Relaxed structures: Fm-3m K2Te(110) on Pm-3m PbTiO3(110)

1 cell of K2Te(110) on 2 of PbTiO3(110), with [1-10] along [1-10]; the film is strained by −3.3% and −3.3% in the plane and +2.9% along its normal. The learned potential PET-MAD placed the film on the substrate, for up to three pairs of terminations. DFT then relaxed up to 6 Å on each side of the interface, with the rest of the substrate held and the rest of the film rigid, and the same atoms of each slab alone.

The interface (14 K, 42 O, 14 Pb, 7 Te and 14 Ti atoms), relaxed in r2SCAN+rVV10:
91
Lattice="0 5.5573 0 -7.8592 0 0 0 0 51.84" pbc="T T F"
O -5.882 3.833 6.577
O -1.952 3.833 6.577
Pb -7.841 4.952 7.035
Pb -3.912 4.952 7.035
O -7.85 2.857 8.032
O -3.921 2.857 8.032
Ti -5.879 2.837 8.211
Ti -1.95 2.837 8.211
O -5.886 1.226 9.187
O -1.956 1.226 9.187
O -5.897 4.083 9.483
O -1.967 4.083 9.483
Ti -5.807 0.149 10.687
Ti -1.877 0.149 10.687
O -3.938 5.512 10.826
O -0.008 5.512 10.826
Pb -7.815 3.034 10.903
Pb -3.885 3.034 10.903
O -5.894 1.389 12.146
O -1.965 1.389 12.146
O -5.894 4.168 12.146
O -1.965 4.168 12.146
Pb -3.93 0 13.535
Pb 0 0 13.535
Ti -5.894 2.779 13.535
O -3.93 2.779 13.535
Ti -1.965 2.779 13.535
O 0 2.779 13.535
O -5.894 1.389 14.924
O -1.965 1.389 14.924
O -5.894 4.168 14.924
O -1.965 4.168 14.924
Ti -5.894 0 16.314
O -3.93 0 16.314
Ti -1.965 0 16.314
O 0 0 16.314
Pb -3.93 2.779 16.314
Pb 0 2.779 16.314
O -5.894 1.389 17.703
O -1.965 1.389 17.703
O -5.894 4.168 17.703
O -1.965 4.168 17.703
Pb -3.93 0 19.092
Pb 0 0 19.092
Ti -5.894 2.779 19.092
O -3.93 2.779 19.092
Ti -1.965 2.779 19.092
O 0 2.779 19.092
O -1.952 4.2 20.408
O -5.913 1.354 20.483
O -5.934 4.135 20.456
O -1.969 1.42 20.58
Pb -7.8 2.92 21.794
O -3.932 5.457 21.829
Ti -1.948 0.02 21.871
Ti -5.836 0.103 21.915
Pb -3.925 2.909 21.854
O -0.028 5.489 21.932
O -1.963 3.851 23.009
O -5.917 4.083 23.158
O -5.898 1.231 23.359
O -2.008 0.968 23.552
Pb -0.022 0.182 24.616
O -0.006 2.537 24.643
O -3.929 2.6 24.602
Ti -1.952 2.905 24.582
Ti -5.865 2.967 24.57
Pb -3.748 0.192 24.981
O -1.963 4.231 25.696
O -5.907 3.946 26.004
Te -2.123 1.17 27.602
K -0.082 3.836 27.579
K -4.042 3.833 27.752
K -4.073 1.082 30.604
K -0.24 1.079 30.582
Te -6.085 3.859 30.619
Te -2.152 1.078 33.543
K -4.165 3.857 33.541
K -0.14 3.856 33.542
K -4.069 1.077 36.5
K -0.235 1.079 36.499
Te -6.082 3.857 36.501
Te -2.152 1.078 39.459
K -4.165 3.857 39.458
K -0.14 3.856 39.458
K -4.065 1.079 42.366
K -0.243 1.081 42.37
Te -6.087 3.86 42.456
Te -2.165 1.084 45.228
K -4.052 3.868 45.303
K -0.277 3.862 45.293

The strained slab of Fm-3m K2Te(110) alone (14 K and 7 Te atoms), relaxed in r2SCAN+rVV10:
21
Lattice="0 5.5573 0 -7.8592 0 0 0 0 30.72" pbc="T T F"
Te -2.175 1.089 6.625
K -4.058 3.871 6.559
K -0.293 3.866 6.568
Te -6.098 3.862 9.409
K -4.079 1.082 9.491
K -0.249 1.084 9.49
Te -2.161 1.08 12.401
K -4.173 3.86 12.4
K -0.148 3.858 12.401
K -4.078 1.079 15.359
K -0.244 1.081 15.358
Te -6.09 3.859 15.36
Te -2.161 1.08 18.318
K -4.173 3.86 18.316
K -0.148 3.858 18.317
K -4.074 1.081 21.225
K -0.252 1.083 21.228
Te -6.096 3.863 21.314
Te -2.174 1.086 24.087
K -4.061 3.87 24.161
K -0.286 3.865 24.152
